Relaxed surfaces of Ga3Mo6N4 (P-6m2)

Miller indices refer to the conventional cell with roughly a = 2.9 Å, c = 22.1 Å. A slab's termination, or an adsorbate's site, needn't be the most stable one. Unless it was free, the lattice is the bulk crystal's, which may come from another functional.

A (0001) slab (3 Ga, 6 Mo and 4 N atoms), relaxed in r2SCAN:
13
Lattice="2.8613 0 0 -1.4306 2.4779 0 0 0 34.5374" pbc="T T F"
Ga 0 1.652 7.202
Mo 0 0 9.429
N 0 1.652 10.858
Mo 0 0 12.252
N 0 1.652 13.655
Mo 0 0 15.072
Ga 0 1.652 17.269
Mo 0 0 19.465
N 0 1.652 20.882
Mo 0 0 22.285
N 0 1.652 23.68
Mo 0 0 25.108
Ga 0 1.652 27.336

A (0001) slab with CO added as an adsorbate (1 C, 9 Ga, 18 Mo, 12 N and 1 O atoms), relaxed in r2SCAN with the first 33 atoms held:
41
Lattice="0 4.9559 0 -4.2919 2.4779 0 0 0 34.5374" pbc="T T F"
Ga -2.861 1.652 5.952
Ga 0 1.652 5.952
Ga -1.431 4.13 5.952
Mo 0 0 8.179
Mo -1.431 2.478 8.179
Mo -2.861 4.956 8.179
N -2.861 1.652 9.608
N 0 1.652 9.608
N -1.431 4.13 9.608
Mo 0 0 11.002
Mo -1.431 2.478 11.002
Mo -2.861 4.956 11.002
N -2.861 1.652 12.405
N 0 1.652 12.405
N -1.431 4.13 12.405
Mo 0 0 13.822
Mo -1.431 2.478 13.822
Mo -2.861 4.956 13.822
Ga -2.861 1.652 16.019
Ga 0 1.652 16.019
Ga -1.431 4.13 16.019
Mo 0 0 18.215
Mo -1.431 2.478 18.215
Mo -2.861 4.956 18.215
N -2.861 1.652 19.632
N 0 1.652 19.632
N -1.431 4.13 19.632
Mo 0 0 21.035
Mo -1.431 2.478 21.035
Mo -2.861 4.956 21.035
N -2.861 1.652 22.43
N 0 1.652 22.43
N -1.431 4.13 22.43
Mo -0.007 0.004 23.844
Mo -1.431 2.469 23.844
Mo -2.854 4.96 23.844
Ga -2.928 1.69 26.089
Ga -1.431 4.053 26.089
Ga -4.225 4.168 26.089
C -1.431 0.826 27.603
O -1.431 0.826 28.77

A (0001) slab with CO added as an adsorbate (1 C, 9 Ga, 18 Mo, 12 N and 1 O atoms), relaxed in r2SCAN with the first 33 atoms held:
41
Lattice="0 4.9559 0 -4.2919 2.4779 0 0 0 34.5374" pbc="T T F"
Ga -2.861 1.652 5.952
Ga 0 1.652 5.952
Ga -1.431 4.13 5.952
Mo 0 0 8.179
Mo -1.431 2.478 8.179
Mo -2.861 4.956 8.179
N -2.861 1.652 9.608
N 0 1.652 9.608
N -1.431 4.13 9.608
Mo 0 0 11.002
Mo -1.431 2.478 11.002
Mo -2.861 4.956 11.002
N -2.861 1.652 12.405
N 0 1.652 12.405
N -1.431 4.13 12.405
Mo 0 0 13.822
Mo -1.431 2.478 13.822
Mo -2.861 4.956 13.822
Ga -2.861 1.652 16.019
Ga 0 1.652 16.019
Ga -1.431 4.13 16.019
Mo 0 0 18.215
Mo -1.431 2.478 18.215
Mo -2.861 4.956 18.215
N -2.861 1.652 19.632
N 0 1.652 19.632
N -1.431 4.13 19.632
Mo 0 0 21.035
Mo -1.431 2.478 21.035
Mo -2.861 4.956 21.035
N -2.861 1.652 22.43
N 0 1.652 22.43
N -1.431 4.13 22.43
Mo -0.013 0.008 23.832
Mo -1.425 2.474 23.852
Mo -2.853 4.955 23.853
Ga -2.969 1.718 26.025
Ga -1.453 4.078 26.104
Ga -4.255 4.181 26.1
C -0.987 0.575 27.645
O -1.037 0.611 28.809

A (0001) slab with CO added as an adsorbate (1 C, 9 Ga, 18 Mo, 12 N and 1 O atoms), relaxed in r2SCAN with the first 33 atoms held:
41
Lattice="0 4.9559 0 -4.2919 2.4779 0 0 0 34.5374" pbc="T T F"
Ga -2.861 1.652 5.952
Ga 0 1.652 5.952
Ga -1.431 4.13 5.952
Mo 0 0 8.179
Mo -1.431 2.478 8.179
Mo -2.861 4.956 8.179
N -2.861 1.652 9.608
N 0 1.652 9.608
N -1.431 4.13 9.608
Mo 0 0 11.002
Mo -1.431 2.478 11.002
Mo -2.861 4.956 11.002
N -2.861 1.652 12.405
N 0 1.652 12.405
N -1.431 4.13 12.405
Mo 0 0 13.822
Mo -1.431 2.478 13.822
Mo -2.861 4.956 13.822
Ga -2.861 1.652 16.019
Ga 0 1.652 16.019
Ga -1.431 4.13 16.019
Mo 0 0 18.215
Mo -1.431 2.478 18.215
Mo -2.861 4.956 18.215
N -2.861 1.652 19.632
N 0 1.652 19.632
N -1.431 4.13 19.632
Mo 0 0 21.035
Mo -1.431 2.478 21.035
Mo -2.861 4.956 21.035
N -2.861 1.652 22.43
N 0 1.652 22.43
N -1.431 4.13 22.43
Mo -1.443 2.485 23.854
Mo 0 4.942 23.854
Mo -2.849 4.963 23.854
Ga 0 1.652 25.92
Ga -2.861 1.652 26.129
Ga -1.431 4.13 26.129
C 0 1.652 27.958
O 0 1.652 29.095

A (0001) slab (9 Ga, 18 Mo and 12 N atoms), relaxed in r2SCAN with the first 33 atoms held:
39
Lattice="0 4.9559 0 -4.2919 2.4779 0 0 0 34.5374" pbc="T T F"
Ga -2.861 1.652 5.952
Ga 0 1.652 5.952
Ga -1.431 4.13 5.952
Mo 0 0 8.179
Mo -1.431 2.478 8.179
Mo -2.861 4.956 8.179
N -2.861 1.652 9.608
N 0 1.652 9.608
N -1.431 4.13 9.608
Mo 0 0 11.002
Mo -1.431 2.478 11.002
Mo -2.861 4.956 11.002
N -2.861 1.652 12.405
N 0 1.652 12.405
N -1.431 4.13 12.405
Mo 0 0 13.822
Mo -1.431 2.478 13.822
Mo -2.861 4.956 13.822
Ga -2.861 1.652 16.019
Ga 0 1.652 16.019
Ga -1.431 4.13 16.019
Mo 0 0 18.215
Mo -1.431 2.478 18.215
Mo -2.861 4.956 18.215
N -2.861 1.652 19.632
N 0 1.652 19.632
N -1.431 4.13 19.632
Mo 0 0 21.035
Mo -1.431 2.478 21.035
Mo -2.861 4.956 21.035
N -2.861 1.652 22.43
N 0 1.652 22.43
N -1.431 4.13 22.43
Mo -4.291 2.478 23.855
Mo -1.431 2.477 23.856
Mo -2.861 4.956 23.856
Ga -4.268 4.139 26.088
Ga -1.428 4.107 26.088
Ga -2.882 6.617 26.087

A (0001) slab (9 Ga, 18 Mo and 12 N atoms), relaxed in HSE06+D4 with the first 33 atoms held:
39
Lattice="0 4.9559 0 -4.2919 2.4779 0 0 0 34.5374" pbc="T T F"
Ga -2.861 1.652 5.952
Ga 0 1.652 5.952
Ga -1.431 4.13 5.952
Mo 0 0 8.179
Mo -1.431 2.478 8.179
Mo -2.861 4.956 8.179
N -2.861 1.652 9.608
N 0 1.652 9.608
N -1.431 4.13 9.608
Mo 0 0 11.002
Mo -1.431 2.478 11.002
Mo -2.861 4.956 11.002
N -2.861 1.652 12.405
N 0 1.652 12.405
N -1.431 4.13 12.405
Mo 0 0 13.822
Mo -1.431 2.478 13.822
Mo -2.861 4.956 13.822
Ga -2.861 1.652 16.019
Ga 0 1.652 16.019
Ga -1.431 4.13 16.019
Mo 0 0 18.215
Mo -1.431 2.478 18.215
Mo -2.861 4.956 18.215
N -2.861 1.652 19.632
N 0 1.652 19.632
N -1.431 4.13 19.632
Mo 0 0 21.035
Mo -1.431 2.478 21.035
Mo -2.861 4.956 21.035
N -2.861 1.652 22.43
N 0 1.652 22.43
N -1.431 4.13 22.43
Mo 0 0 23.804
Mo -1.431 2.478 23.804
Mo -2.861 4.956 23.804
Ga -2.861 1.652 25.99
Ga 0 1.652 25.99
Ga -1.431 4.13 25.99

A (0001) slab with CO added as an adsorbate (1 C, 9 Ga, 18 Mo, 12 N and 1 O atoms), relaxed in HSE06+D4 with the first 33 atoms held:
41
Lattice="0 4.9559 0 -4.2919 2.4779 0 0 0 34.5374" pbc="T T F"
Ga -2.861 1.652 5.952
Ga 0 1.652 5.952
Ga -1.431 4.13 5.952
Mo 0 0 8.179
Mo -1.431 2.478 8.179
Mo -2.861 4.956 8.179
N -2.861 1.652 9.608
N 0 1.652 9.608
N -1.431 4.13 9.608
Mo 0 0 11.002
Mo -1.431 2.478 11.002
Mo -2.861 4.956 11.002
N -2.861 1.652 12.405
N 0 1.652 12.405
N -1.431 4.13 12.405
Mo 0 0 13.822
Mo -1.431 2.478 13.822
Mo -2.861 4.956 13.822
Ga -2.861 1.652 16.019
Ga 0 1.652 16.019
Ga -1.431 4.13 16.019
Mo 0 0 18.215
Mo -1.431 2.478 18.215
Mo -2.861 4.956 18.215
N -2.861 1.652 19.632
N 0 1.652 19.632
N -1.431 4.13 19.632
Mo 0 0 21.035
Mo -1.431 2.478 21.035
Mo -2.861 4.956 21.035
N -2.861 1.652 22.43
N 0 1.652 22.43
N -1.431 4.13 22.43
Mo -0.023 0.013 23.778
Mo -1.429 2.473 23.798
Mo -2.856 4.957 23.798
Ga -2.967 1.713 25.924
Ga -1.46 4.084 26.01
Ga -4.267 4.179 26.01
C -0.957 0.553 27.578
O -1.008 0.582 28.735
